Relaxed structures: Pbcn Mo2C(010) on P63/mmc Ru(0001)

1 cell of Mo2C(010) on 4 of Ru(0001), with [100] along [1-100]; the film is strained by +3.7% and −1.0% in the plane and −1.1% along its normal. The learned potential PET-MAD placed the film on the substrate, for up to three pairs of terminations. DFT then relaxed up to 6 Å on each side of the interface, with the rest of the substrate held and the rest of the film rigid, and the same atoms of each slab alone.

The interface (8 C, 16 Mo and 24 Ru atoms), relaxed in r2SCAN+rVV10:
48
Lattice="0 4.6751 0 -5.3983 0 0 0 0 36" pbc="T T F"
Ru -5.397 1.557 6.542
Ru -2.698 1.557 6.542
Ru -4.048 3.895 6.542
Ru -1.349 3.895 6.542
Ru -4.049 0.779 8.595
Ru -1.349 0.779 8.595
Ru -2.699 3.117 8.595
Ru 0 3.117 8.595
Ru -2.7 1.557 10.746
Ru -0.001 1.557 10.746
Ru -4.049 3.895 10.746
Ru -1.35 3.895 10.746
Ru -4.053 0.785 12.876
Ru -1.345 0.797 12.88
Ru -5.394 3.116 12.895
Ru -2.703 3.133 12.88
Ru -2.724 1.568 14.961
Ru -4.091 3.918 14.978
Ru -1.329 3.874 14.993
Ru -5.366 1.555 15.059
Ru -1.362 0.77 17.033
Ru -2.723 3.108 16.981
Ru -3.956 0.724 17.222
Ru -0.017 3.054 17.376
C -3.936 3.807 18.697
Mo -0.287 0.475 19.261
Mo -2.131 2.506 19.267
Mo -3.074 0.347 20.381
Mo -4.812 2.66 20.395
C -1.238 3.843 20.538
C -3.949 1.498 21.945
Mo -0.297 0.268 22.085
Mo -2.21 2.75 22.086
Mo -3.033 0.314 23.445
Mo -4.86 2.699 23.449
C -1.249 1.507 23.468
Mo -0.307 0.367 25.018
Mo -2.186 2.649 25.014
C -3.946 3.844 24.992
Mo -3.039 0.373 26.449
Mo -4.853 2.642 26.447
C -1.247 3.843 26.444
Mo -0.304 0.243 28.015
C -3.94 1.508 28.037
Mo -2.178 2.769 28.016
Mo -2.827 0.281 29.208
Mo -5.05 2.735 29.209
C -1.24 1.508 29.512

The strained slab of Pbcn Mo2C(010) alone (8 C and 16 Mo atoms), relaxed in r2SCAN+rVV10:
24
Lattice="0 4.6751 0 -5.3983 0 0 0 0 24" pbc="T T F"
C -3.948 3.84 6.734
Mo -0.144 0.405 7.014
Mo -2.354 2.598 7.015
Mo -3.017 0.43 8.193
Mo -4.88 2.573 8.191
C -1.249 3.839 8.169
Mo -0.368 0.255 9.798
C -3.949 1.502 9.753
Mo -2.131 2.749 9.799
Mo -3.025 0.31 11.218
C -1.249 1.502 11.233
Mo -4.871 2.695 11.218
Mo -0.31 0.362 12.777
Mo -2.188 2.645 12.773
C -3.948 3.839 12.752
Mo -3.041 0.369 14.209
Mo -4.855 2.637 14.207
C -1.249 3.838 14.204
Mo -0.306 0.238 15.774
C -3.943 1.503 15.796
Mo -2.18 2.764 15.775
Mo -2.829 0.276 16.968
Mo -5.052 2.73 16.969
C -1.243 1.504 17.272

The interface (8 C, 16 Mo and 24 Ru atoms), relaxed in r2SCAN+rVV10:
48
Lattice="0 4.6751 0 -5.3983 0 0 0 0 38.4" pbc="T T F"
Ru -5.397 1.557 7.637
Ru -2.698 1.557 7.637
Ru -4.048 3.895 7.637
Ru -1.349 3.895 7.637
Ru -4.049 0.779 9.689
Ru -1.349 0.779 9.689
Ru -2.699 3.117 9.689
Ru 0 3.117 9.689
Ru -2.7 1.557 11.841
Ru -0.001 1.557 11.841
Ru -4.049 3.895 11.841
Ru -1.35 3.895 11.841
Ru -4.044 0.785 13.981
Ru -1.355 0.794 13.991
Ru -5.39 3.127 13.985
Ru -2.703 3.126 13.973
Ru -5.39 1.547 16.076
Ru -2.707 1.575 16.108
Ru -4.058 3.902 16.118
Ru -1.363 3.885 16.104
Ru -1.324 0.797 18.15
Ru -2.706 3.15 18.229
Ru -0.021 3.106 18.186
Ru -4.097 0.763 18.265
C -4.126 0.704 20.32
Mo -2.364 1.723 20.354
Mo -0.488 4.334 20.374
Mo -5.065 1.859 21.835
C -1.419 3.021 21.769
Mo -3.177 4.188 21.814
Mo -2.349 1.842 23.292
C -4.118 3.031 23.3
Mo -0.495 4.212 23.29
C -1.417 0.691 24.818
Mo -5.042 1.867 24.797
Mo -3.196 4.192 24.792
C -4.119 0.692 26.283
Mo -2.356 1.88 26.277
Mo -0.483 4.176 26.279
Mo -5.058 1.842 27.802
C -1.422 3.028 27.775
Mo -3.184 4.216 27.802
Mo -2.364 1.846 29.253
C -4.122 3.028 29.313
Mo -0.479 4.209 29.254
Mo -5.063 1.642 30.596
Mo -3.178 4.414 30.594
C -1.42 0.69 30.82

The strained slab of Pbcn Mo2C(010) alone (8 C and 16 Mo atoms), relaxed in r2SCAN+rVV10:
24
Lattice="0 4.6751 0 -5.3983 0 0 0 0 24" pbc="T T F"
C -4.12 0.682 6.701
Mo -2.319 1.566 6.849
Mo -0.523 4.471 6.849
C -1.421 3.019 8.143
Mo -5.099 1.787 8.32
Mo -3.141 4.25 8.32
Mo -2.362 1.821 9.713
C -4.12 3.019 9.734
Mo -0.48 4.217 9.713
C -1.421 0.681 11.257
Mo -5.044 1.868 11.253
Mo -3.197 4.171 11.252
C -4.121 0.682 12.731
Mo -2.357 1.871 12.725
Mo -0.484 4.167 12.727
C -1.423 3.019 14.223
Mo -3.185 4.207 14.25
Mo -5.06 1.833 14.25
Mo -2.366 1.837 15.701
Mo -0.48 4.2 15.702
C -4.123 3.019 15.761
Mo -5.064 1.633 17.044
Mo -3.179 4.405 17.042
C -1.421 0.68 17.268
